Relaxed surfaces of Ir2SnSb (Pmc21)

Miller indices refer to the conventional cell with roughly a = 4.0 Å, b = 6.7 Å, c = 5.8 Å. A slab's termination, or an adsorbate's site, needn't be the most stable one. Unless it was free, the lattice is the bulk crystal's, which may come from another functional.

A (110) slab (16 Ir, 8 Sb and 8 Sn atoms), relaxed in r2SCAN:
32
Lattice="5.7201 0 0 0 7.7817 0 0 0 26.9134" pbc="T T F"
Sb 4.516 1.806 7.119
Sn 4.045 5.736 7.24
Ir 2.81 3.555 8.208
Ir 5.702 3.897 8.272
Ir 2.868 0.084 8.391
Ir 5.704 7.541 8.372
Sb 1.604 5.694 9.337
Sn 1.221 1.854 9.469
Sn 4.189 3.724 10.442
Sb 4.342 7.679 10.578
Ir 0.004 5.609 11.642
Ir 2.819 1.783 11.728
Ir 2.851 5.731 11.713
Ir 5.673 1.921 11.825
Sb 1.51 3.766 12.949
Sn 1.301 7.637 12.861
Sb 4.37 5.679 13.964
Sn 4.161 1.809 14.052
Ir 2.813 7.524 15.088
Ir 5.711 3.714 15.2
Ir 5.679 7.662 15.185
Ir 2.864 3.836 15.271
Sb 1.482 1.767 16.335
Sn 1.329 5.721 16.472
Sn 4.081 7.591 17.444
Sb 4.464 3.751 17.577
Ir 0.008 1.579 18.523
Ir 2.844 1.904 18.541
Ir 2.841 5.548 18.641
Ir 5.67 5.89 18.706
Sn 1.185 3.709 19.674
Sb 1.656 7.639 19.794

A (010) slab (8 Ir, 4 Sb and 4 Sn atoms), relaxed in r2SCAN with the first 6 atoms held:
16
Lattice="3.9837 0 0 0 5.7201 0 0 0 26.5274" pbc="T T F"
Ir 0 5.715 11.353
Ir 0 2.855 11.791
Sb 1.992 4.531 12.683
Sn 0 1.159 13.845
Ir 1.992 2.812 14.685
Ir 1.992 5.672 15.144
Sn 0 1.194 7.309
Ir 1.992 2.785 8.148
Ir 1.992 5.633 8.426
Sn 0 4.068 9.267
Sb 1.992 1.607 10.47
Sn 0 4.034 15.977
Sb 1.992 1.581 17.232
Ir 0 5.666 18.049
Ir 0 2.861 18.306
Sb 1.992 4.503 19.37

A (100) slab (12 Ir, 6 Sb and 6 Sn atoms), relaxed in r2SCAN with the first 8 atoms held:
24
Lattice="5.7201 0 0 0 6.6847 0 0 0 24.2793" pbc="T T F"
Ir 2.855 0.219 11.144
Sn 1.159 2.273 11.144
Sn 4.019 4.412 11.144
Ir 5.715 6.466 11.144
Sb 4.531 1.111 13.136
Ir 2.812 3.113 13.136
Ir 5.672 3.572 13.136
Sb 1.671 5.574 13.136
Sn 1.172 2.19 7.1
Sn 4.032 4.495 7.1
Ir 2.877 0.151 7.314
Ir 0.017 6.533 7.314
Sb 4.458 1.095 9.146
Ir 2.791 3.181 9.109
Ir 5.651 3.504 9.109
Sb 1.598 5.59 9.146
Sn 1.183 2.262 15.137
Sn 4.043 4.423 15.137
Ir 2.858 0.172 15.16
Ir 5.718 6.513 15.16
Ir 2.773 3.16 16.987
Ir 5.633 3.525 16.987
Sb 4.506 1.179 17.194
Sb 1.646 5.506 17.194

A (120) slab (20 Ir, 10 Sb and 10 Sn atoms), relaxed in r2SCAN with the first 16 atoms held:
40
Lattice="5.7201 0 0 0 10.4003 0 0 0 26.7325" pbc="T T F"
Sb 4.531 9.588 11.032
Ir 5.715 7.208 11.294
Ir 2.855 7.489 11.629
Sb 1.671 5.109 11.891
Sn 4.019 2.836 12.281
Ir 2.812 0.475 12.566
Ir 5.672 0.77 12.918
Sn 1.159 8.809 13.203
Sb 4.531 6.536 13.593
Ir 5.715 4.156 13.855
Ir 2.855 4.437 14.19
Sb 1.671 2.057 14.452
Sn 4.019 10.184 14.842
Ir 2.812 7.823 15.127
Ir 5.672 8.118 15.478
Sn 1.159 5.757 15.763
Sn 4.073 9.041 7.204
Ir 2.822 6.769 7.633
Ir 5.661 7.014 7.957
Sn 1.212 4.709 8.136
Sb 4.544 2.22 8.389
Ir 0.053 10.262 8.878
Ir 2.929 0.183 9.128
Sb 1.709 8.266 9.366
Sn 4.051 5.872 9.703
Ir 2.817 3.52 9.983
Ir 5.668 3.813 10.339
Sn 1.181 1.488 10.632
Sb 4.466 3.503 16.207
Ir 5.714 1.135 16.357
Ir 2.881 1.39 16.786
Sb 1.637 9.469 16.96
Sn 3.992 7.059 17.376
Ir 2.736 4.784 17.744
Ir 5.639 5.086 17.983
Sn 1.112 2.699 18.343
Ir 0.01 8.466 18.728
Sb 4.597 0.438 18.768
Ir 2.894 8.731 19.003
Sb 1.604 6.473 19.535
